Relaxed structures from a DFT study of Al(CH3)3 adsorbed on Al/Sc-terminated Al3Sc(111) precovered with 8.6 Cl per nm²

They can include metastable forms and reference structures, such as a clean host or a free molecule. Learned potentials proposed many of the starting structures, and made any amorphous part.

A slab (Al49C3Cl10H9Sc16), relaxed in rev-vdW-DF2 with the first 32 atoms held:
87
Lattice="11.5808 0 0 -5.7904 10.0292 0 0 0 27.5" pbc="T T F"
Sc 0 0 6
Al 2.895 0 6
Sc 5.79 0 6
Al 8.686 0 6
Al -1.448 2.507 6
Al 1.448 2.507 6
Al 4.343 2.507 6
Al 7.238 2.507 6
Sc -2.895 5.015 6
Al 0 5.015 6
Sc 2.895 5.015 6
Al 5.79 5.015 6
Al -4.343 7.522 6
Al -1.448 7.522 6
Al 1.448 7.522 6
Al 4.343 7.522 6
Al 1.448 0.836 8.364
Al 4.343 0.836 8.364
Al 7.238 0.836 8.364
Al 10.133 0.836 8.364
Sc 0 3.343 8.364
Al 2.895 3.343 8.364
Sc 5.79 3.343 8.364
Al 8.686 3.343 8.364
Al -1.448 5.85 8.364
Al 1.448 5.85 8.364
Al 4.343 5.85 8.364
Al 7.238 5.85 8.364
Sc -2.895 8.358 8.364
Al 0 8.358 8.364
Sc 2.895 8.358 8.364
Al 5.79 8.358 8.364
Al 5.835 1.639 10.75
Al 0.005 1.674 10.714
Sc 2.914 1.675 10.717
Sc 8.699 1.662 10.746
Al -1.477 4.169 10.698
Al 4.292 4.191 10.731
Al 7.26 4.2 10.749
Al -2.876 6.656 10.715
Al -4.369 9.208 10.717
Al 1.395 9.183 10.737
Al 4.361 9.223 10.682
Al 1.437 4.164 10.793
Al 2.896 6.645 10.762
Sc -0.011 6.661 10.801
Sc 5.787 6.695 10.761
Al -1.432 9.227 10.759
Al 2.877 0.022 13.043
Al 1.347 2.425 12.984
Al 4.416 2.586 12.975
Al 5.819 4.951 12.991
Al -1.541 7.543 13.002
Al 4.242 7.536 13.013
Al -4.308 7.625 12.977
Al 1.464 7.581 13.036
Al 2.943 9.94 12.965
Sc 11.572 0.003 13.124
Al 7.267 2.518 13.055
Al -1.44 2.572 13.117
Al -0.028 4.874 13.116
Sc -2.902 5.034 13.203
Sc 5.798 0.026 13.287
Sc 2.861 4.986 13.283
Cl 9.901 0.745 14.942
Cl 3.63 3.221 15.018
Cl 6.863 5.032 15.029
Cl -1.886 6.557 15.038
Cl 6.599 8.504 15.009
Cl 6.755 1.678 15.097
Cl 3.924 6.574 15.055
Cl 1.007 8.415 15.094
Cl -1.922 10.005 15.075
Cl 0.971 5.049 15.178
H 1.073 1.624 15.905
H -1.99 3.556 15.996
C 1.057 1.825 16.992
C -1.751 3.683 17.069
H 2.099 1.762 17.341
H 0.5 0.987 17.448
Al 0.191 3.55 17.413
H -2.189 4.642 17.388
H 9.284 2.878 17.592
H 2.186 4.928 18.328
H 0.689 5.887 18.425
C 1.106 4.874 18.543
H 1.009 4.61 19.61

A slab (Al49C3Cl10H9Sc16), relaxed in rev-vdW-DF2 with the first 32 atoms held:
87
Lattice="11.5808 0 0 -5.7904 10.0292 0 0 0 27.5" pbc="T T F"
Sc 0 0 6
Al 2.895 0 6
Sc 5.79 0 6
Al 8.686 0 6
Al -1.448 2.507 6
Al 1.448 2.507 6
Al 4.343 2.507 6
Al 7.238 2.507 6
Sc -2.895 5.015 6
Al 0 5.015 6
Sc 2.895 5.015 6
Al 5.79 5.015 6
Al -4.343 7.522 6
Al -1.448 7.522 6
Al 1.448 7.522 6
Al 4.343 7.522 6
Al 1.448 0.836 8.364
Al 4.343 0.836 8.364
Al 7.238 0.836 8.364
Al 10.133 0.836 8.364
Sc 0 3.343 8.364
Al 2.895 3.343 8.364
Sc 5.79 3.343 8.364
Al 8.686 3.343 8.364
Al -1.448 5.85 8.364
Al 1.448 5.85 8.364
Al 4.343 5.85 8.364
Al 7.238 5.85 8.364
Sc -2.895 8.358 8.364
Al 0 8.358 8.364
Sc 2.895 8.358 8.364
Al 5.79 8.358 8.364
Sc 8.672 1.643 10.707
Al -1.449 4.174 10.72
Al 1.464 4.211 10.689
Al 4.318 4.178 10.714
Al 7.265 4.189 10.73
Al -2.888 6.639 10.651
Sc -0.017 6.672 10.749
Al -1.438 9.241 10.739
Al 1.386 9.169 10.743
Al 4.382 9.226 10.736
Al 5.811 1.64 10.761
Al -0.006 1.672 10.79
Sc 2.878 1.703 10.799
Al 2.903 6.66 10.75
Sc 5.802 6.682 10.78
Al -4.374 9.207 10.774
Al -1.581 7.553 12.875
Al 7.271 2.514 13.044
Al -1.484 2.608 12.956
Al 4.402 2.582 13.014
Al 5.872 4.936 12.997
Al 4.266 7.531 13.002
Al 2.908 9.924 12.977
Al -2.875 10.014 13.043
Al 1.322 2.601 13.115
Al 0.052 4.968 13.129
Al 1.431 7.507 13.062
Al -4.266 7.591 13.066
Sc -2.864 5.032 13.153
Sc 2.917 5.016 13.197
Sc -0.017 0.031 13.29
Sc -0.003 10.011 13.296
Cl 9.626 0.255 15.022
Cl 3.689 3.386 15.042
Cl 6.976 5.073 15.036
Cl 3.776 6.588 15.038
Cl 0.947 1.642 15.126
Cl 6.724 1.67 15.075
Cl -1.226 5.59 15.066
Cl 0.847 8.29 15.107
Cl 6.594 8.351 15.081
Cl -1.931 9.984 15.092
H 10.045 2.577 16.94
H 1.36 4.136 16.929
H 8.546 3.451 17.347
H 1.432 5.888 17.264
C 9.597 3.299 17.643
C 1.007 4.931 17.608
Al -0.963 4.984 17.723
H -2.901 6.713 17.82
H -1.331 7.553 17.848
C -1.872 6.665 18.213
H 9.578 2.802 18.628
H 1.46 4.721 18.593
H -1.949 6.768 19.309

A slab (Al49C3Cl10H9Sc16), relaxed in rev-vdW-DF2 with the first 32 atoms held:
87
Lattice="11.5808 0 0 -5.7904 10.0292 0 0 0 27.5" pbc="T T F"
Sc 0 0 6
Al 2.895 0 6
Sc 5.79 0 6
Al 8.686 0 6
Al -1.448 2.507 6
Al 1.448 2.507 6
Al 4.343 2.507 6
Al 7.238 2.507 6
Sc -2.895 5.015 6
Al 0 5.015 6
Sc 2.895 5.015 6
Al 5.79 5.015 6
Al -4.343 7.522 6
Al -1.448 7.522 6
Al 1.448 7.522 6
Al 4.343 7.522 6
Al 1.448 0.836 8.364
Al 4.343 0.836 8.364
Al 7.238 0.836 8.364
Al 10.133 0.836 8.364
Sc 0 3.343 8.364
Al 2.895 3.343 8.364
Sc 5.79 3.343 8.364
Al 8.686 3.343 8.364
Al -1.448 5.85 8.364
Al 1.448 5.85 8.364
Al 4.343 5.85 8.364
Al 7.238 5.85 8.364
Sc -2.895 8.358 8.364
Al 0 8.358 8.364
Sc 2.895 8.358 8.364
Al 5.79 8.358 8.364
Sc 8.672 1.642 10.707
Al -1.449 4.174 10.72
Al 1.464 4.211 10.689
Al 4.318 4.178 10.714
Al 7.265 4.189 10.731
Al -2.888 6.639 10.651
Sc -0.017 6.672 10.749
Al -1.438 9.241 10.74
Al 1.386 9.169 10.743
Al 4.382 9.226 10.736
Al 5.811 1.64 10.761
Al -0.006 1.672 10.789
Sc 2.878 1.703 10.799
Al 2.903 6.66 10.75
Sc 5.803 6.682 10.78
Al -4.374 9.207 10.774
Al -1.581 7.553 12.875
Al 7.271 2.514 13.044
Al -1.484 2.608 12.956
Al 4.402 2.582 13.014
Al 5.872 4.935 12.997
Al 4.266 7.531 13.002
Al 2.908 9.923 12.977
Al -2.875 10.014 13.043
Al 1.322 2.601 13.114
Al 0.053 4.968 13.13
Al 1.431 7.507 13.062
Al -4.266 7.59 13.066
Sc -2.864 5.032 13.154
Sc 2.917 5.016 13.198
Sc -0.017 0.031 13.29
Sc -0.003 10.011 13.296
Cl 9.626 0.255 15.021
Cl 3.69 3.386 15.043
Cl 6.976 5.072 15.037
Cl 3.775 6.588 15.039
Cl 0.947 1.642 15.126
Cl 6.724 1.669 15.075
Cl -1.224 5.581 15.068
Cl 0.844 8.289 15.107
Cl 6.594 8.351 15.081
Cl -1.931 9.985 15.092
H 1.371 4.169 16.934
H 10.096 2.548 16.965
H 8.576 3.405 17.325
H 1.418 5.919 17.284
C 9.623 3.273 17.647
C 1.005 4.952 17.619
Al -0.966 4.975 17.727
H -2.936 6.666 17.818
H -1.384 7.537 17.844
C -1.907 6.639 18.212
H 9.588 2.79 18.639
H 1.458 4.739 18.603
H -1.986 6.744 19.308

A slab (Al49C3Cl10H9Sc16), relaxed in rev-vdW-DF2 with the first 32 atoms held:
87
Lattice="11.5808 0 0 -5.7904 10.0292 0 0 0 27.5" pbc="T T F"
Sc 0 0 6
Al 2.895 0 6
Sc 5.79 0 6
Al 8.686 0 6
Al -1.448 2.507 6
Al 1.448 2.507 6
Al 4.343 2.507 6
Al 7.238 2.507 6
Sc -2.895 5.015 6
Al 0 5.015 6
Sc 2.895 5.015 6
Al 5.79 5.015 6
Al -4.343 7.522 6
Al -1.448 7.522 6
Al 1.448 7.522 6
Al 4.343 7.522 6
Al 1.448 0.836 8.364
Al 4.343 0.836 8.364
Al 7.238 0.836 8.364
Al 10.133 0.836 8.364
Sc 0 3.343 8.364
Al 2.895 3.343 8.364
Sc 5.79 3.343 8.364
Al 8.686 3.343 8.364
Al -1.448 5.85 8.364
Al 1.448 5.85 8.364
Al 4.343 5.85 8.364
Al 7.238 5.85 8.364
Sc -2.895 8.358 8.364
Al 0 8.358 8.364
Sc 2.895 8.358 8.364
Al 5.79 8.358 8.364
Al 0.015 1.677 10.734
Al 1.47 4.218 10.687
Al 4.303 4.165 10.703
Al 7.279 4.216 10.72
Sc -0.009 6.694 10.726
Sc 5.78 6.669 10.72
Al -4.395 9.203 10.696
Al 1.391 9.191 10.75
Al 4.356 9.225 10.736
Al 5.795 1.633 10.756
Sc 2.87 1.67 10.808
Sc 8.681 1.67 10.766
Al -1.451 4.198 10.766
Al -2.904 6.679 10.756
Al 2.914 6.679 10.756
Al -1.457 9.233 10.752
Al 7.159 2.514 13.013
Al -1.426 2.595 12.998
Al 4.365 2.566 13.02
Al 5.851 4.922 12.967
Al 0.13 4.972 13.003
Al -1.55 7.538 12.969
Al 4.369 7.538 13.03
Al -4.388 7.649 13.013
Al 2.911 9.936 12.995
Al 1.37 2.583 13.086
Al 1.449 7.509 13.054
Al -2.935 9.933 13.112
Sc 11.55 0.042 13.187
Sc -2.878 5.03 13.236
Sc 2.942 5.024 13.181
Sc -0.03 10.006 13.296
Cl 9.537 3.308 15.047
Cl 6.832 5.433 14.998
Cl -1.626 6.474 14.974
Cl 3.785 6.603 15.029
Cl 3.958 9.972 15.036
Cl 0.974 1.479 15.066
Cl 6.735 1.638 15.067
Cl 3.67 3.383 15.05
Cl 0.964 8.35 15.132
Cl -1.905 9.984 15.132
H 1.076 5.248 15.96
C 1.028 5.264 17.066
H 0.144 4.667 17.345
H 1.924 4.733 17.426
Al 0.934 7.126 17.737
H -1.666 7.442 17.784
H 3.491 7.68 17.795
H -0.837 8.995 18.048
H 2.521 9.152 18.04
C -0.794 7.914 18.261
C 2.577 8.075 18.265
H -0.927 7.808 19.352
H 2.717 7.993 19.358
